Relaxed structures: Pm-3m SrTiO3(110) on R-3m AgScO2(01-12)

3 cells of SrTiO3(110) on 3 of AgScO2(01-12), with [1-11] along [01-1-1]; the film is strained by +0.4% and −4.4% in the plane and +1.4% along its normal. The learned potential PET-MAD placed the film on the substrate, for up to three pairs of terminations. DFT then relaxed up to 6 Å on each side of the interface, with the rest of the substrate held and the rest of the film rigid, and the same atoms of each slab alone.

The interface (21 Ag, 105 O, 21 Sc, 21 Sr and 21 Ti atoms), relaxed in r2SCAN+rVV10:
189
Lattice="0 6.4604 0 -9.5981 0 0 0 0 50.4" pbc="T T F"
O -6.4 3.623 6.63
O -3.201 3.623 6.63
O -0.001 3.623 6.63
Ag -6.4 1.649 7.21
Ag -3.2 1.649 7.21
Ag -0.001 1.649 7.21
Sc -7.997 4.682 7.22
Sc -4.798 4.682 7.22
Sc -1.598 4.682 7.22
O -6.399 6.079 7.655
O -3.199 6.079 7.655
O 0 6.079 7.655
O -7.998 4.469 9.233
O -4.799 4.469 9.233
O -1.599 4.469 9.233
Sc -6.399 5.757 9.739
Sc -3.2 5.757 9.739
Sc 0 5.757 9.739
Ag -7.998 2.486 9.815
Ag -4.798 2.486 9.815
Ag -1.599 2.486 9.815
O -7.997 0.5 10.351
O -4.798 0.5 10.351
O -1.599 0.5 10.351
O -6.399 5.272 11.81
O -3.199 5.272 11.81
O 0 5.272 11.81
Sc -7.998 0.061 12.401
Sc -4.799 0.061 12.401
Sc -1.6 0.061 12.401
Ag -6.399 3.292 12.401
Ag -3.199 3.292 12.401
Ag 0 3.292 12.401
O -6.399 1.311 12.992
O -3.199 1.311 12.992
O 0 1.311 12.992
O -7.998 6.064 14.465
O -4.799 6.064 14.465
O -1.6 6.064 14.465
Sc -6.399 0.854 15.056
Sc -3.199 0.854 15.056
Sc 0 0.854 15.056
Ag -7.998 4.084 15.056
Ag -4.799 4.084 15.056
Ag -1.6 4.084 15.056
O -7.998 2.103 15.646
O -4.799 2.103 15.646
O -1.6 2.103 15.646
O -6.399 0.396 17.12
O -3.199 0.396 17.12
O 0 0.396 17.12
Sc -7.998 1.646 17.711
Sc -4.799 1.646 17.711
Sc -1.6 1.646 17.711
Ag -6.399 4.876 17.711
Ag -3.199 4.876 17.711
Ag 0 4.876 17.711
O -6.399 2.896 18.302
O -3.199 2.896 18.302
O 0 2.896 18.302
O -7.991 1.133 19.765
O -4.769 1.197 19.765
O -1.639 1.214 19.75
Sc -0.012 2.413 20.339
Ag -4.793 5.653 20.301
Ag -1.59 5.685 20.269
Sc -6.384 2.405 20.394
Sc -3.208 2.503 20.373
Ag -7.968 5.588 20.388
O -1.573 3.715 20.852
O -7.986 3.59 21.038
O -4.848 3.711 21.008
O -0.169 1.868 22.316
O -6.293 1.906 22.396
O -3.198 2.112 22.458
Ag -3.17 0.086 22.684
Ag -6.242 6.178 22.699
Ag -9.553 6.277 22.798
Sc -8.079 2.791 23.037
Sc -1.556 3.437 22.953
Sc -4.733 3.257 23.142
O -3.212 4.615 23.268
O -9.36 4.332 23.542
O -6.733 3.424 24.475
O -8.542 1.361 24.738
O -5.346 5.737 24.736
O -1.727 3.242 24.976
O -4.332 2.85 25.268
O -1.579 0.676 25.562
Ti -6.245 4.585 25.804
Sr -3.055 5.219 25.789
Ti -9.346 0.263 25.932
Sr -6.18 1.296 25.866
Ti -2.754 2.126 25.956
Sr -9.213 3.44 26.028
O -7.793 5.545 26.088
O -3.851 0.989 27.212
O -6.977 3.217 27.294
O -5.177 5.109 27.341
O -0.667 5.336 27.253
O -8.89 1.189 27.389
O -2.249 3.058 27.485
O -6.255 0.968 28.551
Ti -4.558 6.41 28.628
Ti -7.732 2.204 28.721
Ti -1.35 4.339 28.704
Sr -4.545 3.19 28.798
O -9.328 3.294 28.781
Sr -7.767 5.402 28.77
O -2.952 5.376 28.805
Sr -1.387 1.066 28.856
O -8.555 1.079 30.125
O -3.806 1.079 30.076
O -6.915 3.173 30.105
O -5.413 5.382 30.112
O -0.555 5.398 30.109
O -2.141 3.232 30.174
Sr -6.162 1.071 31.515
O -1.363 1.071 31.515
Ti -2.963 2.148 31.515
Sr -9.361 3.225 31.515
O -4.562 3.225 31.515
Ti -6.162 4.301 31.515
O -7.761 5.378 31.515
Sr -2.963 5.378 31.515
Ti -9.361 6.455 31.515
O -8.561 1.071 32.914
O -3.762 1.071 32.914
O -6.962 3.225 32.914
O -2.163 3.225 32.914
O -5.362 5.378 32.914
O -0.563 5.378 32.914
O -6.162 1.071 34.313
Sr -1.363 1.071 34.313
Ti -7.761 2.148 34.313
O -9.361 3.225 34.313
Sr -4.562 3.225 34.313
Ti -1.363 4.301 34.313
Sr -7.761 5.378 34.313
O -2.963 5.378 34.313
Ti -4.562 6.455 34.313
O -8.561 1.071 35.712
O -3.762 1.071 35.712
O -6.962 3.225 35.712
O -2.163 3.225 35.712
O -5.362 5.378 35.712
O -0.563 5.378 35.712
Sr -6.162 1.071 37.111
O -1.363 1.071 37.111
Ti -2.963 2.148 37.111
Sr -9.361 3.225 37.111
O -4.562 3.225 37.111
Ti -6.162 4.301 37.111
O -7.761 5.378 37.111
Sr -2.963 5.378 37.111
Ti -9.361 6.455 37.111
O -8.561 1.071 38.51
O -3.762 1.071 38.51
O -6.962 3.225 38.51
O -2.163 3.225 38.51
O -5.362 5.378 38.51
O -0.563 5.378 38.51
Ti -4.526 0.041 39.922
O -6.175 1.063 39.913
Sr -1.332 1.082 39.862
Ti -7.725 2.194 39.922
O -9.374 3.216 39.913
Sr -4.531 3.235 39.862
Ti -1.327 4.348 39.922
Sr -7.731 5.389 39.862
O -2.975 5.37 39.913
O -8.646 0.939 41.185
O -2.247 3.093 41.185
O -5.447 5.247 41.185
O -3.873 0.991 41.398
O -7.072 3.144 41.398
O -0.673 5.298 41.398
Ti -9.191 0.187 42.747
Sr -6.15 1.139 42.653
Ti -2.793 2.34 42.747
Sr -9.35 3.292 42.653
Ti -5.992 4.494 42.747
Sr -2.951 5.446 42.653
O -1.463 0.937 42.913
O -4.662 3.09 42.913
O -7.862 5.243 42.913
O -8.395 1.351 43.774
O -1.996 3.504 43.774
O -5.196 5.658 43.774

The strained slab of Pm-3m SrTiO3(110) alone (63 O, 21 Sr and 21 Ti atoms), relaxed in r2SCAN+rVV10:
105
Lattice="0 6.4604 0 -9.5981 0 0 0 0 32" pbc="T T F"
O -8.427 1.317 6.554
O -2.028 3.47 6.554
O -5.228 5.624 6.554
O -1.488 0.913 7.421
O -4.687 3.066 7.421
O -7.886 5.221 7.423
Ti -9.226 0.154 7.577
Sr -6.183 1.105 7.647
Ti -2.826 2.307 7.577
Sr -9.382 3.259 7.648
Ti -6.026 4.46 7.577
Sr -2.983 5.412 7.647
O -3.9 0.958 8.896
O -7.1 3.112 8.896
O -0.701 5.265 8.896
O -8.678 0.909 9.144
O -2.278 3.062 9.144
O -5.477 5.215 9.144
Ti -4.542 0.018 10.384
O -6.202 1.033 10.389
Sr -1.355 1.058 10.444
Ti -7.742 2.172 10.384
O -9.4 3.188 10.39
Sr -4.554 3.212 10.444
Ti -1.343 4.325 10.384
O -3.002 5.341 10.39
Sr -7.754 5.365 10.444
O -8.566 1.085 11.845
O -3.757 1.076 11.755
O -6.956 3.23 11.755
O -2.167 3.239 11.845
O -5.367 5.392 11.846
O -0.558 5.383 11.755
Sr -6.164 1.07 13.196
O -1.365 1.07 13.196
Ti -2.965 2.147 13.196
Sr -9.364 3.223 13.196
O -4.564 3.223 13.196
Ti -6.164 4.3 13.196
O -7.764 5.377 13.196
Sr -2.965 5.377 13.196
Ti -9.364 6.453 13.196
O -8.564 1.07 14.595
O -3.765 1.07 14.595
O -6.964 3.223 14.595
O -2.165 3.223 14.595
O -5.364 5.377 14.595
O -0.565 5.377 14.595
O -6.164 1.07 15.993
Sr -1.365 1.07 15.993
Ti -7.764 2.147 15.993
O -9.364 3.223 15.993
Sr -4.564 3.223 15.993
Ti -1.365 4.3 15.993
Sr -7.764 5.377 15.993
O -2.965 5.377 15.993
Ti -4.564 6.453 15.993
O -8.564 1.07 17.392
O -3.765 1.07 17.392
O -6.964 3.223 17.392
O -2.165 3.223 17.392
O -5.364 5.377 17.392
O -0.565 5.377 17.392
Sr -6.164 1.07 18.791
O -1.365 1.07 18.791
Ti -2.965 2.147 18.791
Sr -9.364 3.223 18.791
O -4.564 3.223 18.791
Ti -6.164 4.3 18.791
O -7.764 5.377 18.791
Sr -2.965 5.377 18.791
Ti -9.364 6.453 18.791
O -8.564 1.07 20.19
O -3.765 1.07 20.19
O -6.964 3.223 20.19
O -2.165 3.223 20.19
O -5.364 5.377 20.19
O -0.565 5.377 20.19
Sr -1.334 1.08 21.543
Sr -4.534 3.234 21.543
Sr -7.733 5.387 21.543
Ti -4.528 0.039 21.603
O -6.177 1.062 21.593
Ti -7.728 2.193 21.603
O -9.376 3.215 21.593
Ti -1.329 4.346 21.603
O -2.978 5.368 21.593
O -8.648 0.938 22.865
O -2.249 3.091 22.865
O -5.449 5.245 22.865
O -3.875 0.989 23.079
O -7.074 3.143 23.079
O -0.676 5.296 23.079
Sr -6.153 1.137 24.333
Sr -9.352 3.291 24.333
Sr -2.953 5.444 24.333
Ti -9.194 0.185 24.428
Ti -2.795 2.339 24.428
Ti -5.994 4.492 24.428
O -1.465 0.935 24.594
O -4.665 3.089 24.594
O -7.864 5.242 24.594
O -8.397 1.349 25.454
O -1.999 3.503 25.454
O -5.198 5.656 25.454
